Relaxed structures: amorphous SiO2/HfO2 with an oxide layer of 75% Sr and 25% P

Each slab has the added oxide between SiO2 below and HfO2 above. Learned potentials melted, quenched and relaxed it. DFT then relaxed only its middle, for up to 12 steps.

A slab (Hf24O107P2Si24Sr6), relaxed in r2SCAN:
163
Lattice="10.5 0 0 0 10.5 0 0 0 29" pbc="T T F"
O 8.869 8.301 5.044
O 10.175 5.834 5.166
O 0.759 0.532 5.302
O 0.396 3.266 5.347
O 6.502 7.397 5.292
O 6.655 10.052 5.295
O 6.299 2.237 5.431
O 8.28 4 5.446
O 0.887 8.255 5.606
Si 10.03 7.358 5.732
Si 7.415 8.677 5.689
Si 9.808 4.388 5.84
O 5.803 4.938 5.844
Si 6.811 3.659 6.037
Si 0.844 1.93 6.152
Si 6.358 0.833 6.276
Si 0.954 9.727 6.288
Si 6.037 6.415 6.487
O 2.39 1.992 6.715
O 4.859 0.7 6.992
O 2.43 9.941 6.956
O 4.779 7.23 7.129
O 7.738 0.859 7.174
O 9.678 7.114 7.296
O 7.6 8.695 7.331
O 10.159 9.803 7.31
Si 3.263 0.778 7.426
O 10.222 1.77 7.352
O 9.866 4.404 7.455
O 6.827 3.411 7.634
O 7.197 6.24 7.646
Si 9.21 0.554 7.821
Si 8.287 7.394 8.064
O 2.878 5.903 8.196
O 4.265 3.652 8.453
Si 3.914 7.117 8.472
Si 5.881 3.609 8.91
O 3.037 8.404 8.89
O 1.363 3.932 9.026
Si 10.219 4.083 8.981
Si 2.908 4.495 9.024
O 3.203 0.975 9.051
O 9.264 0.144 9.439
O 8.297 7.805 9.571
O 6.09 2.262 9.732
O 9.381 5.302 9.729
O 9.548 2.796 9.774
O 6.609 4.781 9.789
O 4.731 6.705 9.829
O 0.667 8.748 10.016
Si 2.241 8.509 10.304
Si 3.332 0.792 10.648
O 3.212 4.747 10.614
Si 7.978 5.188 10.582
Si 9.997 9.725 10.598
Si 7.678 8.036 11.079
O 2.873 9.796 11.091
Si 3.887 6.175 11.157
O 2.61 7.242 11.235
O 4.838 0.84 11.278
Si 6.08 1.963 11.315
Si 8.95 2.614 11.299
O 6.329 8.757 11.342
O 7.714 1.524 11.549
O 2.311 1.801 11.473
O 7.707 6.453 11.53
O 8.94 8.983 11.592
O 0.276 0.103 11.729
O 8.228 4.006 11.664
O 10.223 2.426 12.292
O 5.577 3.062 12.309
Si 0.998 1.379 12.431
O 4.546 5.87 12.546
Sr 4.816 9.479 12.94
Sr 3.358 3.671 13.298
Sr 6.629 4.757 13.653
Sr 8.673 0.208 13.774
O 1.454 1.261 13.937
O 10.175 7.34 14.047
O 9 5.051 14.128
O 7.594 7.144 14.125
O 4.171 1.7 14.489
P 8.941 6.521 14.495
O 6.427 10.392 14.507
O 7.764 2.292 14.726
O 4.39 8.426 14.958
Hf 6.087 1.582 15.5
O 2.107 3.567 15.578
O 2.187 7.597 15.642
O 9.287 9.408 15.738
Hf 2.744 1.524 15.814
O 5.67 3.73 15.751
Hf 0.2 7.85 16.037
Sr 6.599 8.382 16.015
P 3.315 8.567 16.011
O 2.604 9.945 16.026
O 9.091 6.582 16.065
Sr 9.215 3.62 16.216
O 4.476 1.123 16.956
O 7.39 0.897 17.208
O 0.09 1.003 17.172
O 0.839 6.168 17.216
O 6.738 6.215 17.229
O 4.045 8.214 17.342
Hf 1.976 4.451 17.381
Hf 5.75 4.506 17.543
O 3.823 5.339 17.562
Hf 9.064 10.156 17.582
O 2.511 2.482 17.875
O 10.39 8.579 17.938
O 7.585 3.601 18.047
O 0.288 3.642 18.232
O 7.689 8.712 18.28
Hf 4.006 1.434 18.921
Hf 0.611 1.818 18.887
O 5.298 2.999 18.919
Hf 7.168 1.908 18.994
Hf 3.705 6.901 18.974
Hf 7.472 6.915 18.965
Hf 0.593 7.041 19.064
O 2.217 8.126 19.265
O 9.127 0.887 19.374
O 5.708 0.499 19.51
O 2.185 0.648 19.529
O 2.139 5.59 19.466
O 5.628 6.06 19.506
O 9.206 6.12 19.462
O 0.402 1.804 21.132
O 3.906 1.799 21.131
O 7.41 1.803 21.136
O 3.908 7.05 21.141
O 0.406 7.055 21.144
O 7.413 7.052 21.14
O 0.409 4.527 21.34
O 3.905 4.523 21.329
O 7.411 4.526 21.335
O 0.41 9.774 21.332
O 3.911 9.772 21.326
O 7.414 9.775 21.329
Hf 2.16 0.389 21.611
Hf 5.662 0.39 21.615
Hf 9.161 0.394 21.618
Hf 2.159 5.641 21.627
Hf 5.658 5.64 21.621
Hf 9.16 5.643 21.628
Hf 0.407 3.052 22.722
Hf 3.906 3.052 22.717
Hf 7.408 3.054 22.722
Hf 0.411 8.308 22.727
Hf 3.912 8.306 22.721
Hf 7.413 8.306 22.722
O 2.156 1.758 23.083
O 5.657 1.759 23.088
O 9.158 1.761 23.092
O 5.655 4.2 23.145
O 2.16 7.013 23.098
O 5.663 7.01 23.092
O 9.16 7.013 23.102
O 2.163 9.455 23.145
O 5.662 9.452 23.143
O 9.162 9.457 23.149
O 2.16 4.2 23.154
O 9.157 4.203 23.154

A slab (Hf24O107P2Si24Sr6), relaxed in r2SCAN:
163
Lattice="10.5 0 0 0 10.5 0 0 0 29" pbc="T T F"
O 4.819 0.511 5.034
O 2.461 5.691 5.198
O 5.513 8.206 5.186
O 7.657 6.452 5.339
O 1.726 8.403 5.301
O 7.354 10.024 5.302
O 10.147 10.12 5.274
O 2.208 0.648 5.362
O 3.628 3.132 5.388
O 5.112 5.533 5.375
O 10.402 6.494 5.568
Si 5.764 9.775 5.629
Si 3.611 1.467 5.711
Si 3.704 4.766 5.801
Si 6.106 6.777 5.778
Si 1.471 6.856 5.835
Si 1.202 9.896 5.781
Si 8.765 9.824 6.119
Si 8.962 6.721 6.31
O 8.879 8.307 6.715
O 5.441 9.821 7.236
O 8.666 0.412 7.308
O 3.866 1.414 7.311
O 3.632 4.993 7.421
O 1.766 6.825 7.445
O 6.324 6.992 7.383
O 1.096 9.805 7.385
O 8.414 3.063 7.456
O 8.94 5.704 7.59
Si 5.03 0.634 8.128
Si 7.987 1.631 8.105
O 6.371 1.542 8.178
Si 3.048 6.274 8.266
Si 8.961 4.293 8.386
O 4.09 7.516 8.464
O 0.04 3.918 8.747
Si 5.543 6.83 8.826
O 1.047 1.492 8.902
Si 1.062 10.365 8.873
Si 1.118 2.969 9.549
O 5.088 5.32 9.483
O 4.615 0.425 9.639
O 8.626 1.512 9.599
O 2.71 3.398 9.566
O 2.319 9.708 9.579
O 10.199 9.832 9.57
O 8.132 4.364 9.798
O 2.62 5.843 9.779
O 6.498 7.543 9.917
Si 3.667 4.636 10.112
Si 9.127 0.182 10.389
O 7.789 9.806 10.608
Si 3.401 10.363 10.591
O 0.557 2.995 11.098
Si 7.323 8.324 11.06
O 4.097 9.078 11.284
Si 8.026 4.181 11.413
O 8.687 7.543 11.47
O 2.756 0.916 11.553
O 3.907 4.312 11.683
O 9.797 0.655 11.806
O 6.516 4.395 11.913
O 8.553 2.783 12.06
O 9.083 5.205 12.105
Si 10.11 2.22 12.197
O 6.445 8.613 12.375
Si 5.169 3.883 12.691
P 9.275 6.681 12.671
Si 4.813 8.687 12.658
O 0.252 6.847 12.785
O 4.305 7.157 12.855
O 5.177 2.367 13.115
Sr 1.52 4.773 13.182
Sr 6.75 0.633 13.527
O 0.309 2.501 13.596
Sr 2.93 0.973 13.836
O 4.687 9.794 13.792
O 8.435 6.853 13.895
O 4.91 4.838 14.006
Si 4.318 6.359 14.252
O 2.784 6.236 14.757
O 2.617 3.068 15.087
O 5.29 7.102 15.261
O 6.819 1.873 15.636
O 0.481 4.849 15.725
O 1.031 0.616 15.771
Hf 0.847 2.681 15.805
O 8.739 0.281 16.033
O 9.174 2.782 15.959
Sr 8.458 5.933 16.162
O 0.457 7.869 16.206
P 8.167 1.69 16.336
Sr 4.746 3.587 16.515
Hf 1.602 6.242 16.454
Hf 0.079 9.709 16.79
Hf 5.237 7.078 17.238
O 3.502 5.805 17.333
O 6.365 5.207 17.355
O 7.073 7.586 17.634
O 1.355 2.64 17.742
O 7.907 1.845 17.866
O 4.371 8.789 17.975
O 9.317 9.514 18.382
O 1.413 9.575 18.41
O 1.334 6.017 18.497
O 8.988 5.8 18.577
Sr 6.871 9.581 18.912
O 4.43 3.541 19.07
Hf 7.076 5.986 19.249
O 5.101 6.464 19.318
Hf 3.276 5.754 19.43
Hf 3.253 9.499 19.424
O 4.682 0.533 19.499
Hf 1.244 2.469 19.636
Hf 8.582 2.478 19.677
O 10.117 1.179 19.823
O 10.148 3.755 19.897
Hf 10.405 5.851 19.872
Hf 10.465 9.585 19.929
Hf 5.218 2.236 20.201
O 7.232 4.014 20.185
O 2.738 7.676 20.172
O 2.135 0.684 20.264
O 7.196 1.12 20.285
O 2.172 4.221 20.282
O 7.442 7.634 20.305
O 10.48 7.721 20.429
O 3.661 2.448 21.847
O 3.656 5.947 21.847
O 3.662 9.461 21.848
O 8.913 2.449 21.865
O 8.909 5.952 21.865
O 8.917 9.458 21.866
O 1.128 5.947 22.048
O 1.131 2.448 22.052
O 6.387 2.45 22.058
O 6.383 5.952 22.051
O 1.134 9.45 22.053
O 6.388 9.453 22.057
Hf 2.248 0.7 22.334
Hf 2.245 4.198 22.331
Hf 7.499 4.201 22.347
Hf 2.243 7.699 22.33
Hf 7.498 7.701 22.348
Hf 7.503 0.701 22.351
Hf 4.908 2.45 23.438
Hf 10.165 2.446 23.448
Hf 4.907 5.95 23.436
Hf 10.163 5.946 23.447
Hf 10.167 9.448 23.448
Hf 4.911 9.453 23.436
O 3.617 0.705 23.809
O 8.871 0.701 23.827
O 3.614 4.202 23.804
O 8.867 4.199 23.821
O 3.614 7.702 23.799
O 8.868 7.701 23.822
O 0.815 0.697 23.868
O 6.057 0.7 23.87
O 0.81 4.197 23.866
O 6.053 4.203 23.865
O 0.81 7.695 23.863
O 6.053 7.701 23.867

A slab (Hf24O107P2Si24Sr6), relaxed in r2SCAN:
163
Lattice="10.5 0 0 0 10.5 0 0 0 29" pbc="T T F"
O 3.032 5.545 5.032
O 3.666 2.724 5.109
O 1.016 7.548 5.067
O 8.821 7.913 5.333
O 10.329 9.98 5.258
O 4.324 0.111 5.494
O 6.169 8.656 5.457
O 1.853 0.997 5.64
O 6.963 6.157 5.697
Si 2.386 6.914 5.714
O 3.54 8.05 5.695
Si 10.304 8.427 5.736
O 9.912 2.078 5.754
Si 3.625 4.202 5.799
Si 3.38 1.358 5.961
Si 7.364 7.682 6.001
Si 4.714 9.126 6.038
Si 0.332 0.782 6.076
O 7.902 3.769 6.186
O 5.187 4.408 6.166
O 10.488 4.592 6.478
Si 6.7 4.818 6.543
Si 9.413 3.357 6.621
O 2.556 3.998 7.022
O 1.871 6.428 7.198
Si 1.29 4.928 7.434
O 10.494 8.426 7.366
O 3.558 1.579 7.568
O 6.327 1.728 7.598
O 7.48 7.823 7.6
O 4.841 9.188 7.64
O 0.295 0.471 7.679
Si 4.976 2.043 8.235
O 9.469 2.91 8.182
O 6.757 5.049 8.155
Si 10.331 9.633 8.455
O 4.723 3.605 8.782
O 0.705 4.654 8.965
Si 7.741 8.501 9.02
O 8.836 9.671 8.99
Si 4.987 9.611 9.181
Si 5.663 4.816 9.309
Si 10.293 3.356 9.485
O 4.778 0.752 9.573
O 6.476 9.267 9.63
O 4.689 6.07 9.736
O 0.851 9.335 9.68
O 0.947 2.371 10.088
O 8.115 7.339 10.112
O 4.07 8.635 10.113
O 9.042 3.409 10.593
O 6.593 4.641 10.636
Si 4.523 7.251 10.849
O 6.452 2.172 11.021
Si 4.989 1.415 11.191
O 3.616 2.381 11.155
Si 7.498 3.417 11.199
Si 1 9.645 11.248
Si 1.983 2.041 11.328
O 1.915 0.429 11.52
Si 7.533 7.329 11.618
O 5.919 7.35 11.693
O 9.946 10.05 11.703
O 3.478 6.895 12.035
O 1.437 8.407 12.139
O 5.012 0.243 12.193
O 7.802 8.85 12.236
O 1.48 2.876 12.59
O 8.228 6.246 12.554
O 7.8 3.666 12.779
P 8.995 9.642 12.851
Sr 3.085 4.564 13.042
Si 2.499 7.721 13.192
O 8.433 0.394 13.492
O 4.85 3.132 13.718
Si 8.061 5.043 13.68
Sr 9.887 2.429 13.772
O 9.639 8.816 13.926
O 1.89 6.467 13.987
Sr 5.603 9.428 13.972
O 3.252 8.781 14.118
O 9.405 4.768 14.514
O 6.778 5.351 14.582
P 4.774 2.667 15.133
O 0.358 0.753 15.269
O 4.908 1.132 15.332
Hf 9.227 10.2 15.622
O 3.479 3.162 15.831
Sr 0.324 6.316 15.802
O 7.143 9.907 15.834
Sr 2.472 0.091 16.021
O 8.494 1.705 15.965
O 5.986 3.167 16.017
O 9.982 8.474 16.377
O 6.511 7.239 16.514
Hf 6.523 5.297 16.575
Hf 6.724 1.275 16.735
Sr 9.969 3.114 17.517
O 8.206 5.006 17.579
O 1.592 4.633 17.672
O 4.81 5.1 17.706
O 5.473 10.283 17.714
Hf 6.801 8.682 17.813
O 8.614 10.094 17.868
Hf 3.319 3.499 17.98
O 1.268 9.776 18.004
O 2.066 1.897 18.07
Hf 10.127 8.635 18.339
O 7.404 1.944 18.502
O 0.129 6.751 18.46
O 4.701 2.238 18.678
O 8.276 7.708 18.93
O 5.55 7.775 19.022
Hf 1.361 0.623 19.445
O 10.176 1.808 19.427
Hf 4.956 0.517 19.515
Hf 1.471 5.657 19.45
Hf 8.438 5.793 19.47
Hf 4.73 6.133 19.529
O 2.92 6.962 19.453
Hf 8.507 0.745 19.59
O 3.17 4.401 19.897
O 10.094 4.727 20.015
O 6.651 5.082 19.991
O 6.748 10.115 20.035
O 3.187 10.276 20
O 10.155 9.825 20.061
O 1.412 0.676 21.667
O 4.919 0.678 21.662
O 8.422 0.672 21.671
O 1.409 5.924 21.667
O 4.918 5.923 21.663
O 8.414 5.922 21.667
O 4.921 8.653 21.847
O 1.413 3.399 21.856
O 4.916 3.402 21.856
O 8.413 3.395 21.856
O 8.423 8.648 21.858
O 1.417 8.651 21.858
Hf 3.163 4.519 22.149
Hf 10.162 4.518 22.149
Hf 3.17 9.771 22.145
Hf 6.673 9.771 22.145
Hf 6.667 4.519 22.15
Hf 10.17 9.771 22.156
Hf 1.415 1.935 23.248
Hf 4.917 1.936 23.245
Hf 1.414 7.185 23.247
Hf 4.917 7.188 23.24
Hf 8.416 7.183 23.249
Hf 8.415 1.934 23.251
O 3.171 0.647 23.613
O 6.667 0.647 23.614
O 10.17 0.646 23.628
O 3.164 5.899 23.613
O 6.667 5.897 23.619
O 10.164 5.894 23.619
O 3.164 3.087 23.676
O 6.665 3.088 23.68
O 10.163 3.086 23.676
O 3.17 8.338 23.67
O 6.665 8.338 23.671
O 10.167 8.336 23.683

A slab (Hf24O107P2Si24Sr6), relaxed in r2SCAN:
163
Lattice="10.5 0 0 0 10.5 0 0 0 29" pbc="T T F"
O 9.397 2.346 5.021
O 8.346 4.826 5.028
O 0.727 4.237 5.054
Si 9.644 3.925 5.423
O 1.41 1.772 5.491
O 10.32 10.194 5.512
O 6.551 6.678 5.635
O 3.377 3.662 5.698
Si 10.37 1.303 5.807
Si 1.814 3.294 5.901
O 2.364 9.515 6.016
Si 7.235 5.285 6.144
O 4.699 8.564 6.24
O 6.019 4.172 6.29
Si 0.819 9.331 6.467
O 4.219 6.012 6.559
Si 5.361 7.169 6.627
Si 4.443 4.417 6.682
O 0.429 7.787 6.795
O 9.6 4.135 7.01
Si 3.451 9.07 7.144
O 9.992 1.498 7.389
O 1.483 3.366 7.499
O 7.773 5.666 7.654
O 2.749 7.837 7.982
O 0.869 9.965 7.967
Si 0.24 4.218 8.128
Si 1.226 7.245 8.144
O 4.053 10.207 8.147
O 4.112 3.984 8.207
O 0.948 5.666 8.24
O 5.928 7.349 8.154
Si 10.428 0.563 8.642
Si 6.937 6.355 8.924
O 9.111 10.295 9.153
O 10.156 3.692 9.543
Si 4.622 4.405 9.665
O 5.894 5.373 9.658
O 0.895 7.596 9.71
Si 3.663 10.338 9.701
O 6.85 1.036 9.781
O 0.708 1.246 9.884
O 3.301 1.373 9.988
O 7.76 7.113 10.113
O 5.132 3.005 10.231
O 2.315 9.607 10.249
O 7.698 3.479 10.266
Si 8.165 0.279 10.351
Si 6.532 2.405 10.581
O 3.46 4.93 10.646
O 4.867 9.763 10.609
Si 9.213 3.149 10.774
Si 1.962 1.567 10.864
Si 1.884 8.151 10.901
O 8.988 1.485 11.145
O 3.436 7.537 11.076
O 1.835 3.086 11.349
O 7.778 9.555 11.282
Si 7.521 7.953 11.555
Si 4.556 8.556 11.647
Si 2.856 4.193 11.966
O 5.927 7.802 11.961
O 6.401 2.055 12.175
O 9.543 3.759 12.181
O 2.169 0.783 12.298
O 1.186 7.981 12.302
Sr 10.229 6.019 12.618
O 4.127 3.523 12.758
O 8.425 7.532 12.765
O 2.064 5.038 13.05
O 3.846 9.247 12.976
Si 5.271 2.526 13.284
Si 3.238 0.205 13.367
O 4.511 1.146 13.684
Sr 8.449 2.069 13.786
O 6.271 3.202 14.35
Sr 2.829 6.904 14.407
O 2.342 0.24 14.76
O 9.571 6.17 15.052
O 9.583 3.665 15.178
Sr 1.813 3.492 15.322
Sr 9.183 8.634 15.307
O 1.148 8.63 15.379
O 8.193 0.459 15.55
O 3.672 8.912 15.739
P 9.138 4.952 15.834
P 2.294 9.503 15.799
O 4.059 3.031 15.893
O 4.606 5.836 15.874
Hf 5.61 4.087 16.095
O 7.601 5.126 16.117
O 1.555 5.632 16.157
Sr 4.304 1.008 17.185
O 2.081 10.206 17.158
O 9.619 4.932 17.348
O 6.487 2.513 17.398
Hf 7.893 0.749 17.456
O 9.706 10.048 17.542
O 6.213 10.191 17.524
O 2.03 2.333 17.608
O 9.462 7.375 17.73
O 6.177 7.517 17.746
O 9.557 2.145 17.759
Hf 4.303 6.51 17.751
O 2.528 7.592 17.764
Hf 0.977 6.154 17.926
Hf 0.638 0.915 18.135
O 5.723 4.97 18.119
Hf 7.729 6.249 18.144
O 3.001 5.13 18.457
Hf 2.442 3.431 19.247
Hf 9.579 8.788 19.247
Hf 6.052 9.022 19.176
O 4.199 9.988 19.221
Hf 6.227 3.345 19.261
Hf 9.524 3.481 19.259
O 0.692 4.634 19.28
Hf 2.597 8.833 19.35
O 7.903 9.954 19.328
O 7.899 4.697 19.39
O 0.868 9.984 19.529
O 4.329 2.56 19.567
O 7.817 2.175 19.746
O 0.802 7.434 19.722
O 4.34 7.457 19.703
O 0.732 2.153 19.792
O 7.836 7.434 19.762
O 2.562 3.365 21.384
O 6.062 3.367 21.385
O 9.556 3.369 21.386
O 2.561 8.617 21.396
O 6.062 8.619 21.398
O 9.554 8.62 21.398
O 2.563 0.838 21.582
O 6.064 0.839 21.585
O 9.562 0.84 21.585
O 2.564 6.091 21.588
O 6.065 6.092 21.59
O 9.564 6.093 21.592
Hf 0.813 1.954 21.867
Hf 4.315 1.953 21.867
Hf 7.812 1.957 21.87
Hf 0.813 7.206 21.881
Hf 4.315 7.205 21.881
Hf 7.813 7.209 21.885
Hf 2.564 4.616 22.97
Hf 6.064 4.616 22.973
Hf 9.563 4.617 22.973
Hf 2.563 9.872 22.977
Hf 6.063 9.871 22.979
Hf 9.562 9.873 22.98
O 0.812 3.323 23.338
O 4.313 3.322 23.339
O 7.812 3.324 23.345
O 0.814 0.519 23.398
O 4.312 0.519 23.399
O 7.813 0.52 23.401
O 0.817 5.764 23.404
O 4.314 5.763 23.403
O 7.815 5.765 23.405
O 0.81 8.577 23.352
O 4.312 8.576 23.353
O 7.81 8.577 23.36

A slab (Hf24O107P2Si24Sr6), relaxed in r2SCAN:
163
Lattice="10.5 0 0 0 10.5 0 0 0 29" pbc="T T F"
O 9.19 0.723 5.036
O 6.332 1.3 5.015
O 3.861 0.31 5.179
O 1.359 10.039 5.262
O 3.289 8.157 5.442
O 3.444 5.372 5.595
Si 7.74 1.018 5.79
Si 2.856 9.693 5.824
Si 10.483 0.13 5.907
Si 4.929 1.329 5.869
O 4.402 2.863 5.949
Si 3.821 6.833 6.221
O 5.456 6.79 6.238
Si 3.469 4.04 6.544
O 7.414 4.981 6.508
O 1.947 3.514 6.594
O 8.003 7.577 6.604
O 7.447 10.14 6.571
O 9.841 3.925 6.742
O 0.426 1.409 6.777
O 7.867 2.301 6.776
O 9.927 9.384 6.78
Si 6.879 6.454 6.933
Si 0.567 2.962 7.168
Si 8.284 3.799 7.204
Si 8.409 9.022 7.209
O 5.157 0.792 7.402
O 3.045 9.826 7.455
O 3.082 6.84 7.699
O 3.98 4.497 8.049
O 5.314 8.679 8.223
Si 4.472 10.071 8.228
O 6.716 6.516 8.552
O 0.556 2.949 8.787
O 8.104 3.951 8.796
O 8.279 9.181 8.801
Si 3.45 5.796 8.914
Si 5.738 7.551 9.294
O 4.301 10.482 9.767
O 2.294 5.412 9.95
O 4.48 6.696 9.862
Si 0.906 2.31 10.236
Si 7.343 4.063 10.217
O 2.248 1.424 10.369
Si 7.937 9.022 10.363
O 5.793 4.095 10.47
O 6.449 8.299 10.549
O 10.154 1.358 10.637
O 8.005 5.392 10.923
Si 3.33 0.381 11.025
O 7.853 2.704 11.039
O 8.963 7.961 10.989
O 7.934 10.496 10.977
O 0.061 5.988 11.128
O 1.042 3.537 11.287
Si 1.395 5.111 11.277
Si 8.709 1.375 11.358
Si 9.067 6.42 11.5
O 2.748 9.595 11.76
O 4.284 1.21 12.151
Sr 4.553 7.689 12.455
O 2.139 5.556 12.643
Sr 5.78 3.303 12.734
O 8.863 1.351 12.938
O 8.743 6.458 13.103
O 5.623 9.706 13.404
Si 4.628 0.429 13.6
O 4.885 5.335 13.644
Sr 1.143 9.662 13.766
O 0.483 7.167 13.874
O 9.212 8.797 13.899
Si 1.817 6.181 14.157
P 9.442 7.331 14.207
Si 9.087 2.215 14.316
O 9.16 3.77 14.318
O 2.931 7.388 14.323
O 3.251 0.042 14.351
O 5.105 1.582 14.724
O 10.464 1.431 14.813
P 5.374 5.611 15.07
O 5.881 7.095 15.056
O 7.82 1.695 15.215
Sr 7.456 9.689 15.33
O 1.534 5.212 15.354
O 6.303 4.451 15.469
O 9.049 6.879 15.562
Hf 4.052 7.915 16.026
O 4.249 5.74 16.145
Hf 3.687 0.646 16.295
O 5.173 9.58 16.304
Si 0.246 1.125 16.399
O 2.534 9.209 16.413
O 1.867 1.346 16.496
Hf 6.415 2.49 16.471
O 10.039 10.169 16.613
Sr 9.317 4.661 16.726
O 4.453 2.376 17.325
Sr 2.558 4.158 17.269
O 10.205 2.273 17.383
O 6.729 0.792 17.541
O 7.477 3.289 17.85
O 4.168 7.972 18.022
O 7.579 8.633 18.066
O 0.575 7.876 18.278
O 3.763 0.11 18.398
Hf 2.14 9.193 18.446
Hf 5.755 9.649 18.445
Hf 9.524 9.472 18.533
O 0.543 4.343 18.715
O 0.886 0.124 18.944
O 9.064 5.998 18.914
O 2.556 5.828 19.116
O 5.915 5.902 19.22
O 8.958 0.652 19.332
Hf 0.306 2.257 19.361
Hf 7.457 1.988 19.454
Hf 0.515 6.213 19.505
Hf 7.522 7.032 19.542
Hf 4.218 1.829 19.567
Hf 4.196 6.766 19.657
O 2.347 2.63 19.821
O 5.847 0.554 19.857
O 5.689 3.075 20.02
O 9.15 3.073 20.103
O 2.565 8.293 20.118
O 5.768 8.34 20.052
O 9.202 8.304 20.125
O 0.531 1.81 21.676
O 4.027 1.811 21.677
O 7.529 1.81 21.677
O 0.531 7.061 21.68
O 4.028 7.06 21.681
O 7.526 7.062 21.681
O 0.528 4.332 21.869
O 4.029 4.333 21.873
O 7.529 4.333 21.871
O 0.528 9.582 21.871
O 4.031 9.585 21.87
O 7.527 9.582 21.874
Hf 2.278 3.214 22.161
Hf 5.778 3.215 22.162
Hf 9.278 3.214 22.161
Hf 2.279 8.465 22.164
Hf 5.777 8.463 22.167
Hf 9.278 8.464 22.165
Hf 0.529 0.549 23.257
Hf 4.03 0.549 23.259
Hf 7.529 0.548 23.26
Hf 0.529 5.798 23.259
Hf 4.028 5.798 23.262
Hf 7.529 5.798 23.26
O 2.277 1.838 23.634
O 5.779 1.833 23.629
O 9.278 1.834 23.63
O 2.278 7.089 23.637
O 5.775 7.084 23.636
O 9.279 7.085 23.634
O 2.276 4.647 23.688
O 5.779 4.643 23.691
O 9.279 4.645 23.689
O 2.28 9.899 23.687
O 5.778 9.892 23.695
O 9.279 9.895 23.692

A slab (Hf24O107P2Si24Sr6), relaxed in r2SCAN:
163
Lattice="10.5 0 0 0 10.5 0 0 0 29" pbc="T T F"
O 3.067 4.83 5.081
O 4.667 7.1 5.149
O 5.625 4.54 5.201
O 2.52 8.545 5.276
O 5.421 1.825 5.462
O 1.335 2.779 5.49
O 0.708 10.421 5.533
Si 4.436 5.567 5.595
O 0.04 7.7 5.611
O 4.965 9.688 5.594
O 9.241 5.176 5.721
Si 4.02 8.399 5.885
O 3.071 0.876 5.982
O 7.597 3.036 5.96
Si 1.106 8.886 5.993
Si 1.522 1.25 6.096
Si 5.995 3.208 6.066
Si 2.011 4.146 6.123
Si 4.64 0.647 6.227
Si 10.241 6.297 6.389
O 1.077 5.396 6.577
Si 8.636 4.002 6.691
O 4.352 5.691 7.216
O 9.753 3.099 7.432
O 2.792 3.655 7.476
O 3.855 8.33 7.515
O 1.115 1.322 7.641
O 5.402 3.393 7.59
O 1.316 8.785 7.62
O 5.012 0.699 7.811
O 7.817 4.798 7.847
O 9.558 6.74 7.808
Si 4.153 4.334 8.075
Si 10.461 2.067 8.45
Si 2.661 8.774 8.537
Si 8.626 5.834 8.777
O 3.071 10.222 9.196
Si 4.511 0.485 9.337
O 9.487 1.081 9.274
O 0.859 2.923 9.488
O 7.603 6.868 9.477
O 3.637 4.625 9.55
O 2.442 7.834 9.836
O 9.323 4.959 9.957
O 4.486 1.923 10.114
O 5.13 6.525 10.238
O 5.475 10.085 10.286
Si 6.644 6.781 10.767
Si 9.493 0.767 10.884
Si 4.135 5.413 10.853
Si 1.084 2.934 11.076
O 10.006 9.703 11.101
Si 9.988 5.289 11.429
O 10.089 6.939 11.361
Si 2.775 7.812 11.426
O 0.898 4.491 11.48
O 8.097 1.044 11.582
O 0.045 1.803 11.614
Si 4.126 2.558 11.581
O 6.695 8.203 11.566
O 2.524 2.518 11.656
O 4.678 4.143 11.713
Si 5.529 9.35 11.739
O 6.93 5.655 11.836
O 3.071 6.242 11.757
O 4.033 8.673 11.944
Si 10.393 8.405 11.994
Sr 7.279 3.26 12.281
O 1.518 8.383 12.3
O 9.191 4.774 12.702
O 4.839 2.008 12.884
O 5.837 10.02 13.137
O 9.637 8.478 13.413
Sr 8.053 6.573 13.713
Sr 8.17 10.485 13.722
O 0.448 0.653 14.42
O 1.578 3.011 14.529
O 8.076 2.259 14.672
Sr 3.986 3.059 14.812
O 7.065 8.517 15.135
Sr 4.737 9.325 15.141
P 1.092 1.767 15.197
Sr 0.783 8.827 15.183
O 6.323 3.955 15.29
P 7.039 2.675 15.672
O 2.787 7.569 15.784
O 2.442 1.125 15.884
O 5.983 1.503 15.89
O 9.222 7.187 16.03
Si 8.231 8.497 16.21
O 9.17 9.82 16.303
O 0.194 2.14 16.446
O 7.631 2.727 17.167
Hf 2.679 6.842 17.532
O 0.795 7.877 17.624
O 4.591 7.888 17.636
O 7.521 8.091 17.65
Hf 9.541 1.048 17.727
O 4.235 2.568 17.729
O 0.857 5.339 17.717
O 4.309 5.377 17.749
O 4.351 10.49 17.701
O 0.86 0.088 17.874
Hf 2.666 1.151 17.941
O 7.802 5.474 17.862
Hf 9.713 6.557 17.934
O 7.668 0.291 18.022
Hf 5.938 1.352 18.038
Hf 6.04 6.584 18.225
O 9.592 2.778 18.944
O 2.221 2.714 19.111
Hf 7.867 3.939 19.174
Hf 4.21 3.99 19.215
Hf 0.8 4.076 19.297
O 2.62 8.012 19.287
Hf 0.82 9.117 19.268
Hf 4.354 9.122 19.291
O 6.16 2.818 19.388
O 9.499 7.991 19.375
Hf 7.788 9.254 19.353
O 2.64 0.006 19.719
O 9.563 0.007 19.686
O 5.978 5.253 19.746
O 9.558 5.254 19.73
O 6.097 7.958 19.697
O 5.949 0.036 19.755
O 2.557 5.175 19.781
O 0.799 4.096 21.399
O 4.296 4.094 21.401
O 7.796 4.095 21.399
O 0.798 9.346 21.398
O 4.296 9.344 21.399
O 7.798 9.345 21.396
O 0.799 1.373 21.592
O 4.298 1.372 21.593
O 7.797 1.371 21.592
O 0.799 6.622 21.593
O 4.298 6.62 21.596
O 7.799 6.621 21.592
Hf 2.547 0.259 21.883
Hf 6.047 0.259 21.882
Hf 9.548 0.259 21.881
Hf 2.547 5.508 21.885
Hf 6.048 5.508 21.884
Hf 9.549 5.508 21.883
Hf 0.799 2.844 22.982
Hf 4.298 2.843 22.983
Hf 7.798 2.844 22.983
Hf 0.798 8.095 22.983
Hf 4.299 8.094 22.983
Hf 7.799 8.094 22.98
O 2.549 1.697 23.407
O 6.048 1.698 23.407
O 9.547 1.697 23.406
O 2.545 4.139 23.359
O 6.048 4.14 23.358
O 9.548 4.137 23.356
O 2.548 6.947 23.408
O 6.049 6.949 23.406
O 9.548 6.947 23.407
O 2.546 9.389 23.356
O 6.049 9.389 23.355
O 9.546 9.388 23.353
